Relaxed structures from a DFT study of an adlayer of Cp on Cu(111)

They can include metastable forms and reference structures, such as a clean host or a free molecule. Learned potentials proposed many of the starting structures, and made any amorphous part.

A slab (C20Cu100H20), relaxed in rev-vdW-DF2 with the first 50 atoms held:
140
Lattice="12.7551 0 0 -6.3776 11.0463 0 0 0 25" pbc="T T F"
Cu 1.275 0.736 6
Cu 3.826 0.736 6
Cu 6.378 0.736 6
Cu 8.929 0.736 6
Cu 11.48 0.736 6
Cu 0 2.946 6
Cu 2.551 2.946 6
Cu 5.102 2.946 6
Cu 7.653 2.946 6
Cu 10.204 2.946 6
Cu -1.276 5.155 6
Cu 1.275 5.155 6
Cu 3.826 5.155 6
Cu 6.378 5.155 6
Cu 8.929 5.155 6
Cu -2.551 7.364 6
Cu 0 7.364 6
Cu 2.551 7.364 6
Cu 5.102 7.364 6
Cu 7.653 7.364 6
Cu -3.827 9.573 6
Cu -1.276 9.573 6
Cu 1.275 9.573 6
Cu 3.826 9.573 6
Cu 6.378 9.573 6
Cu 0 0 8.083
Cu 2.551 0 8.083
Cu 5.102 0 8.083
Cu 7.653 0 8.083
Cu 10.204 0 8.083
Cu -1.276 2.209 8.083
Cu 1.276 2.209 8.083
Cu 3.826 2.209 8.083
Cu 6.378 2.209 8.083
Cu 8.929 2.209 8.083
Cu -2.551 4.418 8.083
Cu 0 4.418 8.083
Cu 2.551 4.418 8.083
Cu 5.102 4.418 8.083
Cu 7.653 4.418 8.083
Cu -3.827 6.628 8.083
Cu -1.276 6.628 8.083
Cu 1.275 6.628 8.083
Cu 3.826 6.628 8.083
Cu 6.378 6.628 8.083
Cu -5.102 8.837 8.083
Cu -2.551 8.837 8.083
Cu 0 8.837 8.083
Cu 2.551 8.837 8.083
Cu 5.102 8.837 8.083
Cu 0.005 1.468 10.131
Cu 2.526 1.469 10.126
Cu 5.105 1.457 10.139
Cu 10.188 1.473 10.149
Cu -1.285 3.708 10.133
Cu 1.272 3.695 10.11
Cu 3.818 3.705 10.125
Cu 6.369 3.686 10.121
Cu 8.918 3.698 10.147
Cu -0.017 5.889 10.143
Cu 7.655 5.893 10.143
Cu -1.297 8.096 10.135
Cu -2.578 10.306 10.141
Cu 7.647 1.449 10.185
Cu -2.56 5.891 10.225
Cu 2.562 5.911 10.17
Cu 5.072 5.912 10.178
Cu -3.819 8.115 10.177
Cu 1.286 8.118 10.182
Cu 3.816 8.092 10.177
Cu 6.355 8.114 10.179
Cu -5.114 10.319 10.216
Cu 0.01 10.325 10.168
Cu 2.529 10.324 10.175
Cu 5.109 10.303 10.151
Cu 3.792 0.759 12.144
Cu 5.074 2.94 12.137
Cu 0.001 2.971 12.135
Cu 2.532 2.957 12.13
Cu 10.211 2.969 12.148
Cu 1.269 5.142 12.149
Cu -0.019 7.368 12.14
Cu 7.644 7.356 12.143
Cu -1.302 9.576 12.133
Cu 3.814 9.595 12.144
Cu 11.488 0.76 12.156
Cu 7.61 2.948 12.159
Cu 6.349 5.143 12.161
Cu 1.266 0.83 12.278
Cu 6.299 0.762 12.3
Cu 8.969 0.786 12.283
Cu -1.234 5.14 12.309
Cu 3.804 5.077 12.277
Cu 8.865 5.125 12.289
Cu -2.542 7.378 12.294
Cu 2.524 7.36 12.287
Cu 5.094 7.374 12.292
Cu -3.83 9.591 12.292
Cu 1.238 9.579 12.284
Cu 6.357 9.579 12.298
C 6.393 0.239 14.505
C 2.156 0.324 14.483
C 0.809 0.778 14.51
C 8.62 0.87 14.504
C 7.271 1.355 14.518
C -2.15 4.564 14.514
C 9.249 5.034 14.507
C 4.28 5.124 14.514
C 2.935 5.583 14.484
C -1.286 5.69 14.511
C -3.463 6.46 14.544
C -2.104 6.875 14.52
C 2.943 7.014 14.475
C 4.317 7.431 14.53
C 7.159 9.516 14.539
C -4.223 9.939 14.479
C 0.819 10.091 14.503
C 2.184 10.489 14.526
H 3.034 0.958 14.611
H 2.055 4.953 14.613
C 5.135 6.273 14.554
C 6.337 10.671 14.558
H 5.327 0.272 14.722
H 9.5 1.465 14.74
H 0.491 1.804 14.69
H 6.972 2.391 14.671
H -1.839 3.53 14.667
H 4.594 4.097 14.692
H 8.378 4.426 14.746
H -0.219 5.671 14.725
H 6.208 6.244 14.734
H 8.436 7.111 14.701
H 2.091 7.635 14.748
H 4.653 8.443 14.745
H 0.442 9.095 14.731
H 3.033 9.828 14.678
H 5.264 10.697 14.744
H -1.738 7.874 14.753
H 6.829 8.504 14.756
H -3.369 9.323 14.755

A slab (C25Cu100H25), relaxed in rev-vdW-DF2 with the first 50 atoms held:
150
Lattice="12.7551 0 0 -6.3776 11.0463 0 0 0 25" pbc="T T F"
Cu 1.275 0.736 6
Cu 3.826 0.736 6
Cu 6.378 0.736 6
Cu 8.929 0.736 6
Cu 11.48 0.736 6
Cu 0 2.946 6
Cu 2.551 2.946 6
Cu 5.102 2.946 6
Cu 7.653 2.946 6
Cu 10.204 2.946 6
Cu -1.276 5.155 6
Cu 1.275 5.155 6
Cu 3.826 5.155 6
Cu 6.378 5.155 6
Cu 8.929 5.155 6
Cu -2.551 7.364 6
Cu 0 7.364 6
Cu 2.551 7.364 6
Cu 5.102 7.364 6
Cu 7.653 7.364 6
Cu -3.827 9.573 6
Cu -1.276 9.573 6
Cu 1.275 9.573 6
Cu 3.826 9.573 6
Cu 6.378 9.573 6
Cu 0 0 8.083
Cu 2.551 0 8.083
Cu 5.102 0 8.083
Cu 7.653 0 8.083
Cu 10.204 0 8.083
Cu -1.276 2.209 8.083
Cu 1.276 2.209 8.083
Cu 3.826 2.209 8.083
Cu 6.378 2.209 8.083
Cu 8.929 2.209 8.083
Cu -2.551 4.418 8.083
Cu 0 4.418 8.083
Cu 2.551 4.418 8.083
Cu 5.102 4.418 8.083
Cu 7.653 4.418 8.083
Cu -3.827 6.628 8.083
Cu -1.276 6.628 8.083
Cu 1.275 6.628 8.083
Cu 3.826 6.628 8.083
Cu 6.378 6.628 8.083
Cu -5.102 8.837 8.083
Cu -2.551 8.837 8.083
Cu 0 8.837 8.083
Cu 2.551 8.837 8.083
Cu 5.102 8.837 8.083
Cu -0.028 1.492 10.132
Cu 2.546 1.489 10.13
Cu 7.635 1.466 10.145
Cu 6.334 3.679 10.143
Cu 8.938 3.681 10.138
Cu -0.029 5.878 10.13
Cu 2.528 5.925 10.136
Cu 5.093 5.924 10.147
Cu 7.657 5.914 10.135
Cu -1.313 8.102 10.124
Cu -5.107 10.297 10.126
Cu -0.024 10.308 10.141
Cu 5.065 10.314 10.143
Cu 5.092 1.488 10.2
Cu 10.159 1.485 10.191
Cu -1.277 3.667 10.207
Cu 1.28 3.661 10.163
Cu 3.828 3.707 10.154
Cu -2.539 5.894 10.177
Cu -3.825 8.108 10.205
Cu 1.27 8.139 10.162
Cu 3.821 8.094 10.193
Cu 6.375 8.091 10.167
Cu -2.592 10.336 10.167
Cu 2.53 10.315 10.19
Cu 1.249 0.725 12.113
Cu 7.619 2.976 12.134
Cu 1.249 5.153 12.129
Cu 6.383 5.158 12.14
Cu -0.039 7.366 12.119
Cu -1.356 9.563 12.138
Cu 6.343 9.613 12.136
Cu 6.343 0.721 12.201
Cu 11.439 0.735 12.18
Cu 3.784 0.762 12.242
Cu 2.621 2.945 12.199
Cu 8.897 5.141 12.153
Cu 3.797 5.237 12.151
Cu 2.438 7.383 12.247
Cu 3.777 9.565 12.247
Cu 8.878 0.737 12.29
Cu 0.078 2.891 12.268
Cu 10.159 2.949 12.292
Cu -1.258 5.125 12.279
Cu -2.519 7.316 12.272
Cu 5.156 7.368 12.272
Cu 7.667 7.361 12.273
Cu -3.881 9.621 12.289
Cu 1.177 9.612 12.294
Cu 5.113 2.991 12.356
H 6.085 0.739 14.042
C 7.046 0.19 14.203
H 2.594 3.352 14.151
C 3.482 2.708 14.259
C 3.495 8.688 14.31
C 2.628 7.542 14.402
C -2.358 7.845 14.45
C 4.843 8.216 14.381
H 8.318 2.02 14.49
C 11.246 2.275 14.5
C -0.103 2.545 14.477
C 10.553 3.515 14.493
C 0.066 3.956 14.468
H 5.061 4.305 14.546
C -1.222 4.569 14.453
C 3.445 6.382 14.498
C 4.811 6.795 14.485
C -3.476 6.966 14.461
C 8.09 7.75 14.45
C -4.277 9.133 14.471
C -2.858 9.19 14.46
H 3.194 9.711 14.535
H 0.996 4.498 14.636
H 9.295 5.893 14.63
H -1.322 7.573 14.642
H 5.698 8.863 14.561
H -2.262 10.082 14.626
H 10.795 1.296 14.655
H 0.674 1.811 14.676
C 4.748 3.278 14.696
H 9.503 3.657 14.743
H 5.655 6.15 14.717
H 1.572 7.587 14.659
H -4.944 9.963 14.704
C 8.131 0.984 14.764
H 3.101 5.383 14.758
H -1.393 5.591 14.773
H 7.13 7.372 14.779
H 2.491 0.792 14.896
C 3.364 1.437 14.935
H -0.199 9.295 14.959
C 0.562 10.064 15.049
C 5.327 2.394 15.613
C 4.478 1.269 15.757
C 8.629 0.32 15.881
H 6.272 2.541 16.13
C 1.508 10.161 16.058
H 4.677 0.415 16.404
H 9.427 0.671 16.534
H 1.676 9.43 16.848

A slab (C25Cu100H25), relaxed in rev-vdW-DF2 with the first 50 atoms held:
150
Lattice="12.7551 0 0 -6.3776 11.0463 0 0 0 25" pbc="T T F"
Cu 1.275 0.736 6
Cu 3.826 0.736 6
Cu 6.378 0.736 6
Cu 8.929 0.736 6
Cu 11.48 0.736 6
Cu 0 2.946 6
Cu 2.551 2.946 6
Cu 5.102 2.946 6
Cu 7.653 2.946 6
Cu 10.204 2.946 6
Cu -1.276 5.155 6
Cu 1.275 5.155 6
Cu 3.826 5.155 6
Cu 6.378 5.155 6
Cu 8.929 5.155 6
Cu -2.551 7.364 6
Cu 0 7.364 6
Cu 2.551 7.364 6
Cu 5.102 7.364 6
Cu 7.653 7.364 6
Cu -3.827 9.573 6
Cu -1.276 9.573 6
Cu 1.275 9.573 6
Cu 3.826 9.573 6
Cu 6.378 9.573 6
Cu 0 0 8.083
Cu 2.551 0 8.083
Cu 5.102 0 8.083
Cu 7.653 0 8.083
Cu 10.204 0 8.083
Cu -1.276 2.209 8.083
Cu 1.276 2.209 8.083
Cu 3.826 2.209 8.083
Cu 6.378 2.209 8.083
Cu 8.929 2.209 8.083
Cu -2.551 4.418 8.083
Cu 0 4.418 8.083
Cu 2.551 4.418 8.083
Cu 5.102 4.418 8.083
Cu 7.653 4.418 8.083
Cu -3.827 6.628 8.083
Cu -1.276 6.628 8.083
Cu 1.275 6.628 8.083
Cu 3.826 6.628 8.083
Cu 6.378 6.628 8.083
Cu -5.102 8.837 8.083
Cu -2.551 8.837 8.083
Cu 0 8.837 8.083
Cu 2.551 8.837 8.083
Cu 5.102 8.837 8.083
Cu 2.527 1.503 10.129
Cu 5.095 1.506 10.12
Cu 10.193 1.467 10.13
Cu -1.274 3.695 10.136
Cu 8.892 3.69 10.128
Cu -2.553 5.919 10.149
Cu 2.519 5.885 10.138
Cu 5.093 5.875 10.136
Cu 1.255 8.121 10.142
Cu 3.821 8.137 10.141
Cu 6.385 8.091 10.149
Cu -5.089 10.31 10.136
Cu -0.018 10.331 10.135
Cu -0.043 1.481 10.159
Cu 7.675 1.491 10.173
Cu 1.235 3.695 10.207
Cu 3.794 3.671 10.174
Cu 6.356 3.677 10.207
Cu 0.005 5.921 10.192
Cu 7.618 5.898 10.162
Cu -3.853 8.11 10.189
Cu -1.286 8.115 10.19
Cu -2.537 10.296 10.165
Cu 2.547 10.314 10.199
Cu 5.103 10.291 10.156
Cu 1.246 0.752 12.126
Cu 3.802 0.772 12.118
Cu 6.356 0.812 12.129
Cu 10.157 2.974 12.114
Cu 8.932 5.159 12.137
Cu 2.549 7.384 12.133
Cu 5.057 7.36 12.14
Cu 11.405 0.67 12.187
Cu -1.298 5.187 12.194
Cu 3.785 5.188 12.155
Cu -2.578 7.407 12.249
Cu 6.424 9.55 12.167
Cu 1.235 9.62 12.188
Cu -3.785 9.66 12.242
Cu 8.933 0.764 12.26
Cu -0.13 2.893 12.262
Cu 4.99 2.938 12.263
Cu 2.46 2.951 12.281
Cu 7.662 2.969 12.3
Cu 6.322 5.148 12.274
Cu 1.262 5.203 12.293
Cu 7.592 7.309 12.26
Cu -0.018 7.407 12.277
Cu -1.23 9.636 12.312
Cu 3.81 9.541 12.35
H 1.321 9.898 14.023
H 11.709 0.525 14.134
C 10.707 0.073 14.24
C 0.368 9.331 14.183
C -3.232 8.117 14.322
C 5.317 2.6 14.449
C 8.44 7.185 14.374
C -3.791 9.439 14.399
C 6.73 2.348 14.466
C 0.726 2.436 14.463
C -0.417 3.284 14.457
C 1.895 3.252 14.464
C 7.4 3.599 14.481
C 5.126 4.008 14.471
C 0.044 4.639 14.487
C 1.467 4.624 14.493
C 6.404 4.636 14.461
H 1.346 7.328 14.48
H -2.195 7.866 14.547
C 7.223 7.925 14.455
C -5.206 9.315 14.473
H 0.733 1.361 14.639
H 7.195 1.381 14.633
H 4.556 1.845 14.639
H 4.19 4.539 14.628
H -0.579 5.518 14.648
H 8.57 6.122 14.564
H 4.936 8.961 14.558
H -1.44 2.97 14.652
H 8.452 3.754 14.717
H 2.109 5.465 14.749
H 6.24 7.519 14.681
C 4.203 9.745 14.704
H 6.857 10.113 14.736
H -3.226 10.332 14.657
H 2.871 2.895 14.777
H 6.564 5.652 14.795
C 0.538 8.001 14.759
C 9.665 0.815 14.914
H 9.54 1.893 14.867
H -0.888 11.045 14.948
C -0.589 10.006 15.042
C 3.155 9.693 15.627
C 2.596 10.989 15.755
C -0.27 7.9 15.884
C -0.956 9.141 16.061
H 2.818 8.807 16.16
H 8.138 0.203 16.403
H -0.347 7.036 16.545
H -1.667 9.358 16.857

A slab (C25Cu100H25), relaxed in rev-vdW-DF2 with the first 50 atoms held:
150
Lattice="12.7551 0 0 -6.3776 11.0463 0 0 0 25" pbc="T T F"
Cu 1.275 0.736 6
Cu 3.826 0.736 6
Cu 6.378 0.736 6
Cu 8.929 0.736 6
Cu 11.48 0.736 6
Cu 0 2.946 6
Cu 2.551 2.946 6
Cu 5.102 2.946 6
Cu 7.653 2.946 6
Cu 10.204 2.946 6
Cu -1.276 5.155 6
Cu 1.275 5.155 6
Cu 3.826 5.155 6
Cu 6.378 5.155 6
Cu 8.929 5.155 6
Cu -2.551 7.364 6
Cu 0 7.364 6
Cu 2.551 7.364 6
Cu 5.102 7.364 6
Cu 7.653 7.364 6
Cu -3.827 9.573 6
Cu -1.276 9.573 6
Cu 1.275 9.573 6
Cu 3.826 9.573 6
Cu 6.378 9.573 6
Cu 0 0 8.083
Cu 2.551 0 8.083
Cu 5.102 0 8.083
Cu 7.653 0 8.083
Cu 10.204 0 8.083
Cu -1.276 2.209 8.083
Cu 1.276 2.209 8.083
Cu 3.826 2.209 8.083
Cu 6.378 2.209 8.083
Cu 8.929 2.209 8.083
Cu -2.551 4.418 8.083
Cu 0 4.418 8.083
Cu 2.551 4.418 8.083
Cu 5.102 4.418 8.083
Cu 7.653 4.418 8.083
Cu -3.827 6.628 8.083
Cu -1.276 6.628 8.083
Cu 1.275 6.628 8.083
Cu 3.826 6.628 8.083
Cu 6.378 6.628 8.083
Cu -5.102 8.837 8.083
Cu -2.551 8.837 8.083
Cu 0 8.837 8.083
Cu 2.551 8.837 8.083
Cu 5.102 8.837 8.083
Cu 7.62 1.478 10.127
Cu 10.208 1.483 10.134
Cu 1.245 3.672 10.138
Cu 3.82 3.663 10.136
Cu 8.927 3.708 10.146
Cu -0.019 5.907 10.142
Cu 2.548 5.925 10.142
Cu -1.291 8.118 10.134
Cu 6.392 8.099 10.139
Cu -5.123 10.337 10.129
Cu -2.555 10.341 10.12
Cu 2.543 10.301 10.129
Cu -0.037 1.481 10.208
Cu 2.522 1.458 10.175
Cu 5.085 1.466 10.206
Cu -1.268 3.709 10.192
Cu 6.344 3.686 10.161
Cu -2.558 5.904 10.189
Cu 5.112 5.881 10.152
Cu 7.627 5.9 10.185
Cu -3.809 8.084 10.164
Cu 1.274 8.101 10.198
Cu 3.83 8.079 10.16
Cu 0.024 10.326 10.171
Cu 5.062 10.315 10.16
Cu 8.887 0.76 12.114
Cu 7.661 2.944 12.135
Cu 3.786 5.145 12.142
Cu 1.276 5.167 12.133
Cu -3.843 9.604 12.117
Cu -1.29 9.643 12.127
Cu 6.352 9.588 12.127
Cu 2.513 2.974 12.154
Cu 10.18 2.975 12.189
Cu 8.902 5.194 12.241
Cu 5.155 7.337 12.178
Cu -0.034 7.402 12.186
Cu 7.703 7.446 12.237
Cu 3.755 9.504 12.189
Cu 1.197 0.736 12.283
Cu 3.727 0.725 12.263
Cu 11.352 0.685 12.261
Cu 6.394 0.753 12.298
Cu 5.051 2.934 12.275
Cu -0.012 2.984 12.293
Cu 6.325 5.093 12.258
Cu -1.294 5.19 12.28
Cu 2.537 7.326 12.35
Cu -2.498 7.422 12.313
Cu 1.283 9.595 12.255
H 0.048 7.635 14.021
H 4.072 9.338 14.139
C -0.917 7.085 14.173
C 3.066 8.895 14.249
C 8.218 5.95 14.309
C 4.082 0.378 14.448
C 7.152 5 14.368
C 7.641 7.263 14.395
C 5.496 0.133 14.46
C 12.259 0.186 14.465
C 0.671 1.006 14.466
C 11.113 1.03 14.459
C 6.161 1.387 14.476
C 3.884 1.785 14.473
C -1.185 2.387 14.492
C 0.236 2.377 14.498
C 5.158 2.419 14.46
H 0.019 5.063 14.482
C 5.925 5.72 14.463
H 9.261 5.714 14.519
H 3.641 6.725 14.55
C 6.227 7.115 14.48
H 2.946 2.31 14.634
H 7.303 3.941 14.56
H -0.412 10.213 14.624
H 5.892 10.156 14.634
H -3.051 10.664 14.639
H 10.092 0.714 14.658
H 7.213 1.547 14.708
H 0.876 3.221 14.749
H -1.814 3.261 14.65
H 4.949 5.297 14.688
C 2.916 7.517 14.694
H -4.563 8.165 14.652
H 1.647 0.653 14.782
H 5.315 3.436 14.794
C -0.777 5.754 14.754
H 5.525 7.898 14.758
H -2.142 8.826 14.926
C 2.031 9.645 14.921
H 1.92 10.725 14.881
C -1.866 7.781 15.024
C 1.859 7.471 15.607
C 1.318 8.773 15.745
C -1.594 5.672 15.874
C -2.256 6.927 16.043
H 1.504 6.583 16.126
H 0.48 9.038 16.387
H -1.694 4.812 16.536
H -2.968 7.16 16.834

A slab (C25Cu100H25), relaxed in rev-vdW-DF2 with the first 50 atoms held:
150
Lattice="12.7551 0 0 -6.3776 11.0463 0 0 0 25" pbc="T T F"
Cu 1.275 0.736 6
Cu 3.826 0.736 6
Cu 6.378 0.736 6
Cu 8.929 0.736 6
Cu 11.48 0.736 6
Cu 0 2.946 6
Cu 2.551 2.946 6
Cu 5.102 2.946 6
Cu 7.653 2.946 6
Cu 10.204 2.946 6
Cu -1.276 5.155 6
Cu 1.275 5.155 6
Cu 3.826 5.155 6
Cu 6.378 5.155 6
Cu 8.929 5.155 6
Cu -2.551 7.364 6
Cu 0 7.364 6
Cu 2.551 7.364 6
Cu 5.102 7.364 6
Cu 7.653 7.364 6
Cu -3.827 9.573 6
Cu -1.276 9.573 6
Cu 1.275 9.573 6
Cu 3.826 9.573 6
Cu 6.378 9.573 6
Cu 0 0 8.083
Cu 2.551 0 8.083
Cu 5.102 0 8.083
Cu 7.653 0 8.083
Cu 10.204 0 8.083
Cu -1.276 2.209 8.083
Cu 1.276 2.209 8.083
Cu 3.826 2.209 8.083
Cu 6.378 2.209 8.083
Cu 8.929 2.209 8.083
Cu -2.551 4.418 8.083
Cu 0 4.418 8.083
Cu 2.551 4.418 8.083
Cu 5.102 4.418 8.083
Cu 7.653 4.418 8.083
Cu -3.827 6.628 8.083
Cu -1.276 6.628 8.083
Cu 1.275 6.628 8.083
Cu 3.826 6.628 8.083
Cu 6.378 6.628 8.083
Cu -5.102 8.837 8.083
Cu -2.551 8.837 8.083
Cu 0 8.837 8.083
Cu 2.551 8.837 8.083
Cu 5.102 8.837 8.083
Cu -0.02 1.489 10.128
Cu 6.364 3.671 10.138
Cu -0.027 5.899 10.142
Cu 2.555 5.902 10.129
Cu 5.102 5.902 10.119
Cu -1.287 8.112 10.12
Cu 1.297 8.087 10.148
Cu -0.014 10.323 10.12
Cu 2.545 10.328 10.137
Cu 5.099 10.302 10.144
Cu 2.562 1.485 10.184
Cu 5.083 1.486 10.18
Cu 7.665 1.459 10.169
Cu 10.16 1.483 10.183
Cu -1.317 3.706 10.178
Cu 1.271 3.68 10.153
Cu 3.817 3.658 10.178
Cu 8.931 3.693 10.159
Cu -2.558 5.885 10.176
Cu 7.676 5.91 10.168
Cu -3.854 8.116 10.174
Cu 3.797 8.094 10.175
Cu 6.388 8.117 10.186
Cu -5.118 10.296 10.179
Cu -2.591 10.334 10.182
Cu 1.231 0.769 12.146
Cu 1.271 5.189 12.111
Cu 3.849 5.164 12.138
Cu 6.373 5.161 12.135
Cu -2.538 7.41 12.146
Cu 1.237 9.562 12.133
Cu 3.787 9.569 12.15
Cu 6.383 0.726 12.175
Cu 11.455 0.743 12.151
Cu 7.642 2.933 12.151
Cu -0.053 2.962 12.18
Cu -0.004 7.433 12.168
Cu 5.077 7.355 12.176
Cu -1.279 9.589 12.165
Cu 3.827 0.748 12.291
Cu 10.168 2.902 12.265
Cu 2.471 2.993 12.284
Cu 5.143 2.979 12.286
Cu 8.927 5.144 12.257
Cu -1.223 5.246 12.286
Cu 7.637 7.333 12.289
Cu -3.839 9.596 12.284
Cu 6.297 9.616 12.293
Cu 8.914 0.679 12.423
Cu 2.531 7.347 12.413
H 2.567 9.74 14.106
H 2.009 5.589 14.204
C -1.62 3.238 14.412
C 9.722 3.42 14.368
C 9.451 4.83 14.377
C -2.039 5.506 14.445
C 2.145 6.661 14.402
C -4.37 9.453 14.44
C 2.537 10.813 14.374
C 4.228 1.266 14.466
C 2.861 1.661 14.498
C 5.027 2.468 14.457
C 2.795 3.083 14.482
C 4.14 3.577 14.476
C -1.005 4.535 14.453
C 6.955 7.63 14.471
C -4.438 8.026 14.481
C 6.151 8.824 14.459
C -5.726 9.937 14.454
H -1.124 2.296 14.635
H 8.98 2.653 14.584
H 4.429 4.612 14.644
H -6.032 10.965 14.639
H 0.3 11.009 14.583
H 4.605 0.279 14.729
H 2.014 1.011 14.685
H 6.093 2.502 14.675
H 0.029 4.742 14.716
H 8.496 5.255 14.689
H -1.888 6.559 14.671
H 6.583 6.631 14.692
H -0.016 7.3 14.667
H -3.592 7.383 14.688
H 5.082 8.854 14.656
H 1.916 3.656 14.768
H -3.497 10.02 14.754
C 7.662 0.272 14.933
C 1.027 7.426 14.951
H 4.304 6.645 15.08
C 3.309 7.075 15.172
H 4.631 11.026 15.2
C 9.955 0.239 15.274
C 1.509 8.262 15.94
C 7.95 1.03 16.053
C 2.918 8.045 16.077
C 9.37 0.995 16.269
H 0.928 8.977 16.519
H 7.227 1.54 16.69
H 3.565 8.564 16.783
H 9.893 1.498 17.082

A slab (C30Cu100H30), relaxed in rev-vdW-DF2 with the first 50 atoms held:
160
Lattice="12.7551 0 0 -6.3776 11.0463 0 0 0 25" pbc="T T F"
Cu 1.275 0.736 6
Cu 3.826 0.736 6
Cu 6.378 0.736 6
Cu 8.929 0.736 6
Cu 11.48 0.736 6
Cu 0 2.946 6
Cu 2.551 2.946 6
Cu 5.102 2.946 6
Cu 7.653 2.946 6
Cu 10.204 2.946 6
Cu -1.276 5.155 6
Cu 1.275 5.155 6
Cu 3.826 5.155 6
Cu 6.378 5.155 6
Cu 8.929 5.155 6
Cu -2.551 7.364 6
Cu 0 7.364 6
Cu 2.551 7.364 6
Cu 5.102 7.364 6
Cu 7.653 7.364 6
Cu -3.827 9.573 6
Cu -1.276 9.573 6
Cu 1.275 9.573 6
Cu 3.826 9.573 6
Cu 6.378 9.573 6
Cu 0 0 8.083
Cu 2.551 0 8.083
Cu 5.102 0 8.083
Cu 7.653 0 8.083
Cu 10.204 0 8.083
Cu -1.276 2.209 8.083
Cu 1.276 2.209 8.083
Cu 3.826 2.209 8.083
Cu 6.378 2.209 8.083
Cu 8.929 2.209 8.083
Cu -2.551 4.418 8.083
Cu 0 4.418 8.083
Cu 2.551 4.418 8.083
Cu 5.102 4.418 8.083
Cu 7.653 4.418 8.083
Cu -3.827 6.628 8.083
Cu -1.276 6.628 8.083
Cu 1.275 6.628 8.083
Cu 3.826 6.628 8.083
Cu 6.378 6.628 8.083
Cu -5.102 8.837 8.083
Cu -2.551 8.837 8.083
Cu 0 8.837 8.083
Cu 2.551 8.837 8.083
Cu 5.102 8.837 8.083
Cu 0.006 1.477 10.135
Cu 7.644 1.486 10.136
Cu 10.186 1.467 10.136
Cu -1.296 3.697 10.139
Cu -0.007 5.884 10.139
Cu -1.319 8.087 10.132
Cu -5.127 10.315 10.135
Cu -2.567 10.348 10.131
Cu 0.019 10.294 10.133
Cu 2.569 1.482 10.191
Cu 5.068 1.464 10.157
Cu 1.288 3.7 10.17
Cu 3.808 3.696 10.161
Cu 6.379 3.688 10.164
Cu 8.893 3.7 10.167
Cu -2.583 5.92 10.185
Cu 2.538 5.88 10.169
Cu 5.091 5.892 10.204
Cu 7.633 5.885 10.168
Cu -3.822 8.095 10.163
Cu 1.268 8.124 10.16
Cu 3.829 8.105 10.171
Cu 6.353 8.113 10.163
Cu 2.532 10.286 10.188
Cu 5.091 10.289 10.166
Cu 6.355 0.701 12.118
Cu 5.086 2.917 12.143
Cu -0.053 7.391 12.118
Cu -3.82 9.6 12.118
Cu -1.297 9.58 12.082
Cu 8.907 0.714 12.177
Cu 1.277 0.753 12.177
Cu 11.464 0.767 12.164
Cu -0.039 2.948 12.17
Cu 2.535 2.908 12.247
Cu 10.191 2.942 12.181
Cu -1.318 5.18 12.18
Cu 3.797 5.16 12.25
Cu 8.939 5.194 12.239
Cu 2.503 7.376 12.153
Cu 7.651 7.397 12.152
Cu 3.776 9.597 12.247
Cu 7.626 2.859 12.253
Cu 6.365 5.14 12.26
Cu 1.178 5.203 12.261
Cu 5.088 7.364 12.251
Cu 6.425 9.625 12.254
Cu 3.846 0.724 12.5
Cu -2.583 7.418 12.494
Cu 1.226 9.546 12.488
H 6.792 0.663 14.285
C 1.982 3.234 14.313
C 8.512 3.179 14.344
C 3.308 3.766 14.329
C 8.976 4.543 14.294
C 7.823 5.39 14.324
H -0.295 6.858 14.336
C 4.15 8.432 14.329
C 4.331 9.85 14.314
H -4.11 9.997 14.311
C 7.092 3.2 14.394
C 1.067 4.345 14.36
C 6.657 4.567 14.373
C 3.224 5.191 14.359
C 1.832 5.542 14.391
C 5.436 7.811 14.361
H -2.161 8.778 14.375
C 6.42 8.855 14.388
H -0.21 9.123 14.374
C 5.747 10.107 14.356
H -1.529 10.653 14.376
H 4.19 3.169 14.539
H 7.871 6.451 14.541
H 3.199 7.957 14.543
H 12.578 0.026 14.573
H 1.731 2.209 14.585
H 9.137 2.315 14.564
H 0.004 4.271 14.586
H -2.778 4.87 14.577
H 3.56 10.567 14.596
C 4.042 0.26 14.712
H 6.447 2.375 14.67
H 5.679 4.871 14.729
H 4 5.857 14.717
H 1.469 6.529 14.658
H 5.645 6.808 14.713
C -2.311 7.758 14.737
H 7.457 8.689 14.652
C 0.735 9.537 14.726
C 0.967 10.961 14.848
C -1.21 6.832 14.921
C -3.695 10.828 14.875
C 4.28 1.149 15.815
C 1.404 8.929 15.838
C -3.195 7.543 15.85
C 8.165 0.142 15.953
C 2.119 0.401 15.987
C -1.456 6.059 16.05
H 5.239 1.585 16.087
H 1.325 7.886 16.137
H -4.051 8.161 16.114
H 8.501 1.107 16.328
H 1.117 0.241 16.384
H -0.813 5.281 16.459
C 3.118 1.236 16.572
C -2.682 6.514 16.629
C 2.042 9.928 16.569
H 2.992 1.824 17.48
H 2.62 9.778 17.48
H -3.122 6.132 17.55
